Relaxed point defects in Y4WN4 (P4/nmm)

Each is one defect in a periodic cell, named by the atoms that it adds and removes. Nearby atoms may have rearranged, and its site needn't be the most stable one. Unless it was free, the lattice is the bulk crystal's, which may come from another functional.

O in place of one N atom (N63OW16Y64), relaxed in r2SCAN:
144
Lattice="6.9056 6.9056 0 0 13.8112 0 13.8112 13.8112 22.4006" pbc="T T T"
O 0.865 0.864 1.228
Y 2.619 2.619 1.224
N 0.865 4.298 1.227
N 4.317 4.316 1.227
Y 2.586 6.048 1.224
Y 6.017 6.016 1.224
N 0.865 7.77 1.227
N 4.336 7.77 1.227
Y 2.586 9.491 1.224
Y 6.016 9.524 1.224
N 0.865 11.241 1.227
N 4.318 11.223 1.227
Y 2.619 12.921 1.224
Y 6.049 12.954 1.224
N 4.299 14.675 1.227
Y 6.049 16.397 1.224
N 2.583 2.582 3.658
Y 4.318 4.317 3.681
N 2.593 6.042 3.675
N 6.053 6.052 3.658
Y 4.318 7.77 3.671
Y 7.771 7.77 3.713
N 2.593 9.497 3.675
N 6.053 9.488 3.658
Y 4.318 11.223 3.681
Y 7.771 11.223 3.671
N 6.043 12.948 3.674
N 2.583 12.958 3.658
Y 4.318 14.675 3.671
Y 7.771 14.675 3.673
N 6.043 16.403 3.675
Y 7.771 18.128 3.671
N 4.318 4.317 6.121
Y 6.042 6.041 6.109
N 4.319 7.77 6.127
N 7.771 7.77 6.104
Y 6.042 9.498 6.109
Y 9.499 9.498 6.109
N 4.318 11.223 6.121
N 7.771 11.221 6.127
Y 6.045 12.95 6.103
Y 9.496 12.95 6.103
N 4.316 14.675 6.127
N 7.77 14.675 6.128
Y 6.045 16.401 6.103
Y 9.496 16.401 6.103
N 7.771 18.13 6.127
Y 9.499 19.852 6.109
Y 7.771 7.77 8.532
Y 7.771 11.223 8.531
Y 11.223 11.223 8.533
Y 7.771 14.675 8.531
Y 11.223 14.675 8.531
Y 7.771 18.128 8.531
Y 11.223 18.128 8.533
Y 11.223 21.581 8.531
N 6.045 6.044 8.576
N 6.045 9.496 8.576
N 9.497 9.496 8.576
N 6.044 12.949 8.582
N 9.497 12.949 8.582
N 6.044 16.402 8.582
N 9.497 16.402 8.582
N 9.497 19.855 8.576
W 9.496 9.495 10.649
W 12.95 12.95 10.649
W 12.95 16.401 10.649
W 9.496 19.855 10.649
W 9.497 12.949 10.651
W 9.497 16.402 10.651
W 12.949 19.854 10.651
W 12.949 23.308 10.651
W 7.77 14.675 11.749
W 7.77 7.77 11.753
W 7.77 11.222 11.75
W 11.223 11.223 11.751
W 11.224 14.675 11.75
W 7.77 18.129 11.75
W 11.223 18.128 11.751
W 11.222 21.581 11.75
N 11.223 11.223 13.82
N 11.224 14.675 13.819
N 14.676 14.675 13.823
N 11.223 18.128 13.82
N 14.676 18.128 13.819
N 11.223 21.581 13.819
N 14.676 21.581 13.817
N 14.676 25.034 13.819
Y 9.497 9.496 13.872
Y 9.497 12.949 13.872
Y 12.95 12.949 13.872
Y 9.497 16.402 13.872
Y 12.95 16.401 13.872
Y 9.497 19.855 13.872
Y 12.95 19.854 13.872
Y 12.95 23.307 13.872
Y 11.223 11.223 16.298
N 12.95 12.95 16.279
Y 11.222 14.675 16.3
Y 14.676 14.675 16.296
N 12.95 16.401 16.279
N 16.402 16.401 16.279
Y 11.223 18.128 16.298
Y 14.676 18.129 16.3
N 12.949 19.854 16.273
N 16.403 19.854 16.273
Y 11.224 21.581 16.3
Y 14.676 21.581 16.301
N 12.949 23.308 16.273
N 16.403 23.308 16.273
Y 14.676 25.033 16.3
N 16.402 26.761 16.279
Y 12.947 12.946 18.724
Y 12.947 16.404 18.724
Y 16.405 16.404 18.724
N 14.676 18.126 18.727
N 18.129 18.128 18.733
Y 12.951 19.856 18.731
Y 16.401 19.856 18.731
N 14.676 21.581 18.725
N 18.131 21.581 18.727
Y 12.951 23.306 18.731
Y 16.401 23.306 18.731
N 14.676 25.035 18.727
N 18.129 25.034 18.733
Y 16.405 26.757 18.724
N 18.127 28.486 18.727
N 14.676 14.675 18.75
Y 14.676 14.675 21.132
N 16.394 16.393 21.198
Y 14.676 18.129 21.174
Y 18.129 18.128 21.165
N 16.404 19.853 21.18
N 19.864 19.863 21.198
Y 14.676 21.581 21.172
Y 18.129 21.581 21.174
N 16.404 23.309 21.18
N 19.864 23.299 21.198
Y 14.676 25.033 21.174
Y 18.129 25.034 21.165
N 16.394 26.769 21.198
N 19.854 26.759 21.18
Y 18.129 28.487 21.174
N 19.854 30.214 21.18
